Relaxed surfaces of BeCuGaSe3 (I-42d)

Miller indices refer to the conventional cell with roughly a = 5.4 Å, c = 32.6 Å. A slab's termination, or an adsorbate's site, needn't be the most stable one. Unless it was free, the lattice is the bulk crystal's, which may come from another functional.

A (110) slab (12 Be, 12 Cu, 12 Ga and 36 Se atoms), relaxed in r2SCAN:
72
Lattice="7.7 0 0 -3.85 16.3579 0 0 0 23.8395" pbc="T T F"
Se 3.792 4.189 6.669
Se 0.006 9.115 6.781
Se -0.003 4.278 7.053
Se 3.86 9.284 7.071
Se -0.011 15.155 7.125
Se 3.834 15.198 7.086
Cu 1.976 3.118 7.612
Ga 5.644 3.211 7.606
Be 1.842 8.41 7.648
Be -1.82 8.385 7.666
Cu 1.937 13.996 7.66
Ga -1.962 14.046 7.774
Cu 3.888 5.244 8.804
Cu 0.062 10.398 8.78
Be 3.843 0.012 8.968
Be 7.672 0.02 8.957
Se 1.911 1.252 9.03
Se 5.745 1.261 8.975
Ga 3.833 10.724 9
Se -1.81 12.003 8.963
Se 1.84 12.078 8.966
Ga 0.061 5.511 9.108
Se 5.737 6.838 9.207
Se 2.037 6.87 9.174
Cu -1.916 13.643 10.717
Cu 5.788 2.65 10.927
Se 3.86 4.066 10.934
Se -0.007 9.298 10.948
Ga 1.902 13.6 10.89
Se -0.004 15.105 10.867
Se 3.842 15.076 10.855
Ga 1.907 2.645 11.012
Se 3.869 9.352 11.025
Se -0.023 4.102 11.089
Be 1.957 8.105 11.058
Be 5.761 8.084 11.071
Se 5.794 1.173 12.815
Ga -0.018 10.824 12.828
Se -1.948 12.281 12.75
Be 0.032 16.284 12.782
Be 3.836 16.263 12.769
Se 1.918 1.119 12.891
Ga 3.827 5.421 12.95
Cu 3.863 10.829 12.912
Se 1.935 12.245 12.906
Se 1.921 6.926 12.972
Se 5.767 6.897 12.984
Cu 0.009 5.464 13.123
Se 3.812 15.017 14.633
Ga -1.864 13.69 14.732
Se 0.112 15.049 14.665
Ga 5.758 2.545 14.839
Se -0.014 9.431 14.809
Se 0.115 3.824 14.877
Se 3.765 3.899 14.873
Be 1.918 8.191 14.871
Be 5.747 8.199 14.883
Se 3.82 9.44 14.864
Cu 1.963 13.423 15.036
Cu 1.987 2.219 15.06
Ga -0.037 5.867 16.066
Be 0.105 0.206 16.173
Be 3.767 0.231 16.191
Cu 3.862 5.817 16.18
Cu 0.051 11.297 16.227
Ga 3.719 11.39 16.233
Se 1.914 6.976 16.714
Se 5.785 1.105 16.769
Se 5.759 7.019 16.753
Se -1.928 12.457 16.786
Se 1.931 0.936 17.059
Se 1.867 12.368 17.171

A (105) slab (12 Be, 12 Cu, 12 Ga and 36 Se atoms), relaxed in r2SCAN with the first 27 atoms held:
72
Lattice="5.4447 0 0 -2.7224 21.2806 0 0 0 26.5493" pbc="T T F"
Se 4.076 9.029 11.109
Cu 2.722 7.072 11.255
Se 4.031 5.077 11.366
Cu 2.722 3.083 11.478
Se 4.076 1.125 11.624
Be 0 20.602 11.89
Se 1.358 18.801 12.152
Ga 0 16.8 12.267
Cu 0 12.852 12.524
Se 1.361 14.813 12.453
Se 1.365 10.902 12.662
Be 0 9.091 12.936
Se 1.368 7.283 13.207
Ga 0 5.289 13.313
Se 1.414 3.336 13.459
Ga 0 1.383 13.605
Se -1.354 20.669 13.711
Be 2.722 18.861 13.982
Se -1.358 17.05 14.256
Cu 2.722 15.1 14.394
Se -1.361 13.139 14.465
Ga 2.722 11.152 14.651
Se 4.08 9.151 14.766
Be 2.722 7.35 15.029
Se 4.076 5.546 15.294
Cu 2.722 3.589 15.44
Se 4.031 1.594 15.552
Se -1.028 8.558 6.829
Se 3.999 4.558 7.453
Cu 3.15 6.791 7.726
Cu 2.828 9.868 7.661
Se 1.442 18.331 7.796
Se 4.24 1.006 7.947
Be 3.076 2.83 8.34
Se 1.313 14.374 8.447
Ga 0.476 20.251 8.598
Cu 0.403 16.533 8.827
Ga -0.126 8.754 9.021
Se 1.344 10.765 9.1
Ga -0.053 4.921 9.344
Se 1.387 6.862 9.271
Be 0.295 12.706 9.311
Se 1.317 2.883 9.575
Be 0.051 1.057 9.808
Cu 2.411 18.592 9.968
Se -1.371 20.472 10.097
Se -1.431 16.714 10.284
Ga 2.666 14.703 10.387
Se -1.434 12.655 10.612
Be 2.732 10.782 10.887
Se 1.326 19 15.756
Cu -0.19 20.95 15.833
Be 0.037 17.141 16.061
Se 1.303 15.323 16.286
Ga -0.053 13.269 16.528
Se 1.3 11.272 16.64
Se 1.359 7.513 16.821
Cu -0.293 9.386 16.945
Be 0.052 5.647 17.112
Se 1.301 3.827 17.328
Ga -2.298 19.247 17.252
Be 3.073 15.385 17.521
Ga -0.109 1.809 17.628
Se -1.224 17.238 17.926
Se -1.265 21.198 17.973
Cu 3.136 11.508 18.091
Ga 3.21 7.761 18.315
Se -1.413 13.686 18.436
Be 3.075 3.902 18.572
Se 4.241 5.729 18.966
Se 4.167 9.695 19.106
Se 3.855 2.12 19.394

A (106) slab (24 Be, 24 Cu, 24 Ga and 72 Se atoms), relaxed in r2SCAN:
144
Lattice="5.4447 0 0 0 46.2336 0 0 0 23.9894" pbc="T T F"
Se 4.097 7.629 6.612
Se 3.947 15.131 6.941
Se 4.06 19.311 6.878
Se 3.845 26.848 6.862
Se 3.921 38.278 6.9
Se 4.099 42.232 6.858
Se 4.015 3.549 7.023
Se 4.19 11.576 7.146
Se 4.113 30.857 7.109
Se 4.179 23.345 7.161
Se 4.202 34.829 7.294
Se 4.25 46.226 7.318
Cu 3.087 17.282 7.44
Cu 3.124 5.708 7.49
Ga 3.178 9.481 7.627
Cu 3.095 21.314 7.572
Be 3.012 13.363 7.707
Be 2.999 25.022 7.711
Ga 3.005 28.839 7.731
Be 3.071 1.786 7.84
Cu 3.074 32.838 7.789
Be 3.009 36.497 7.828
Ga 3.143 40.254 7.817
Ga 3.387 44.148 8.119
Cu 5.119 7.766 8.764
Se 1.26 5.84 8.935
Ga 5.328 15.428 8.859
Se 1.286 17.364 8.938
Ga 5.277 19.37 8.884
Cu 5.178 26.939 8.857
Cu 5.177 38.565 8.944
Ga 5.378 3.817 8.951
Be 0.023 11.505 8.984
Se 1.264 13.346 8.966
Be 5.329 23.129 9.004
Se 1.236 25.014 9.024
Cu 5.161 42.547 9.039
Se 1.325 1.788 9.117
Se 1.314 9.61 9.138
Se 1.297 21.313 9.119
Se 1.239 36.593 9.147
Se 1.154 28.884 9.2
Ga 5.359 30.99 9.187
Be 5.325 34.702 9.167
Se 1.212 40.523 9.2
Be 0.054 46.2 9.186
Se 1.312 32.936 9.327
Se 1.349 44.332 9.375
Se 4.01 11.406 10.788
Ga 2.658 5.792 10.924
Se 4.033 7.799 10.937
Cu 2.676 13.407 10.893
Se 3.963 15.4 10.889
Cu 2.623 17.409 10.916
Be 2.629 21.188 10.949
Se 3.988 23.009 10.913
Cu 2.766 1.858 11.02
Se 4.09 3.839 11.027
Be 2.658 9.597 10.965
Se 4.001 19.364 10.993
Ga 2.609 24.999 11.025
Se 3.972 27.006 10.968
Se 4.087 46.1 11.022
Cu 2.612 28.978 11.104
Se 4.029 34.607 11.076
Se 4.057 38.566 11.1
Se 3.991 30.944 11.197
Be 2.63 32.772 11.188
Ga 2.625 36.556 11.15
Ga 2.599 40.468 11.214
Se 4.023 42.464 11.188
Be 2.667 44.292 11.237
Be 5.389 7.729 12.752
Se 1.301 9.557 12.802
Ga 5.321 11.553 12.776
Ga 5.347 15.465 12.839
Be 5.352 19.249 12.801
Se 1.268 21.077 12.792
Se 1.335 13.455 12.89
Se 1.307 17.414 12.913
Cu 5.334 23.043 12.885
Se 1.368 1.948 12.963
Cu 0.044 3.93 12.97
Se 1.365 5.921 12.968
Se 1.249 25.015 13.021
Ga 5.331 27.022 12.964
Be 5.351 30.834 13.04
Se 1.278 32.657 12.997
Be 5.38 42.424 13.025
Se 1.265 29.012 13.076
Cu 5.345 34.612 13.074
Se 1.241 36.621 13.1
Cu 5.398 38.614 13.097
Se 1.311 44.222 13.052
Ga 5.38 46.229 13.066
Se 1.288 40.616 13.201
Se 4.071 7.69 14.615
Se 4.035 19.085 14.662
Be 2.776 5.821 14.803
Se 3.934 11.498 14.789
Se 3.962 15.429 14.842
Be 2.603 17.32 14.822
Ga 2.637 21.032 14.803
Se 3.877 23.138 14.789
Se 4.047 4 14.872
Se 4.019 30.708 14.871
Se 4.037 42.412 14.852
Ga 2.656 1.97 15.038
Cu 2.439 9.474 14.95
Cu 2.454 13.456 15.045
Se 3.958 27.008 14.965
Be 2.607 28.892 14.986
Se 3.986 38.675 15.024
Be 2.746 40.516 15.006
Cu 2.455 25.083 15.132
Ga 2.555 32.651 15.106
Se 4.009 34.657 15.051
Ga 2.606 36.593 15.13
Se 3.983 46.181 15.054
Cu 2.397 44.255 15.226
Ga 0.665 7.873 15.871
Be 0.348 4.002 16.149
Ga 0.42 11.767 16.172
Be 0.287 15.524 16.162
Cu 0.352 19.184 16.201
Ga 0.283 23.182 16.259
Be 0.276 26.999 16.279
Be 0.29 38.658 16.282
Cu 0.373 30.708 16.418
Ga 0.455 42.54 16.362
Cu 0.402 0.08 16.499
Cu 0.365 34.74 16.55
Se 1.528 5.795 16.671
Se 1.479 17.192 16.696
Se 1.457 28.676 16.828
Se 1.467 40.445 16.844
Se 1.39 21.164 16.88
Se 1.293 2.239 16.967
Se 1.224 36.891 17.049
Se 1.377 9.789 17.131
Se 1.199 13.743 17.089
Se 1.123 25.173 17.127
Se 1.337 32.71 17.112
Se 1.375 44.392 17.377

A (107) slab (12 Be, 12 Cu, 12 Ga and 36 Se atoms), relaxed in r2SCAN with the first 26 atoms held:
72
Lattice="5.4447 0 0 -2.7224 25.1144 0 0 0 24.5972" pbc="T T F"
Ga 2.722 15.662 10.435
Se -1.309 17.612 10.616
Ga 2.722 19.562 10.798
Se -1.354 21.547 11.025
Se 1.365 0.091 11.091
Be 2.722 23.375 11.06
Cu 0 2.037 11.28
Se 1.361 3.982 11.537
Ga 0 5.972 11.685
Se 1.358 7.965 11.905
Be 0 9.785 11.946
Se 1.354 11.607 11.985
Cu 0 13.562 12.167
Se 1.309 15.547 12.39
Cu 0 17.532 12.612
Se 1.354 19.486 12.794
Be 0 21.309 12.833
Se 1.358 23.129 12.874
Ga 2.722 0.007 13.094
Se 4.084 1.997 13.242
Cu 2.722 3.942 13.499
Se 4.087 5.888 13.688
Be 2.722 7.719 13.719
Se 4.091 9.547 13.754
Ga 2.722 11.531 13.981
Se -1.309 13.481 14.163
Se -1.489 21.567 6.97
Se 1.5 0.536 7.44
Se 1.308 4.117 7.527
Se 1.44 8.157 7.524
Ga -2.262 23.535 7.751
Be 0.348 2.281 8.141
Cu 0.403 6.196 8.221
Se 1.527 12.031 8.328
Se 1.337 15.593 8.474
Ga 0.483 9.911 8.651
Se 1.4 19.773 8.819
Cu -0.149 21.638 8.905
Be 0.38 13.752 9.04
Cu 0.487 17.694 9.088
Be 2.762 0.301 9.293
Se 1.345 23.569 9.291
Se 4.028 2.142 9.377
Ga 2.668 4.193 9.482
Se 4.017 6.192 9.697
Cu 2.396 8.087 9.718
Se 4.073 9.917 10.156
Be 2.76 11.788 10.188
Se -1.389 13.622 10.257
Ga 2.664 15.389 14.404
Se -1.408 17.434 14.518
Be 2.76 19.281 14.595
Se -1.37 21.156 14.628
Cu 2.418 22.992 15.056
Se -1.426 24.901 15.071
Ga -0.036 1.805 15.306
Se 1.35 3.827 15.408
Be 0.098 5.669 15.532
Se 1.496 7.475 15.571
Cu 0.006 9.342 15.711
Cu 0.474 13.325 15.699
Be 0.351 17.303 15.753
Se 1.445 11.261 15.99
Ga 0.48 21.158 16.137
Se 1.289 15.45 16.349
Se 1.515 19.03 16.45
Cu 0.408 24.9 16.547
Be 3.128 3.745 16.663
Ga 3.745 7.869 16.771
Se 1.44 22.928 17.239
Se 4.046 1.857 17.25
Se 4.283 5.473 17.332
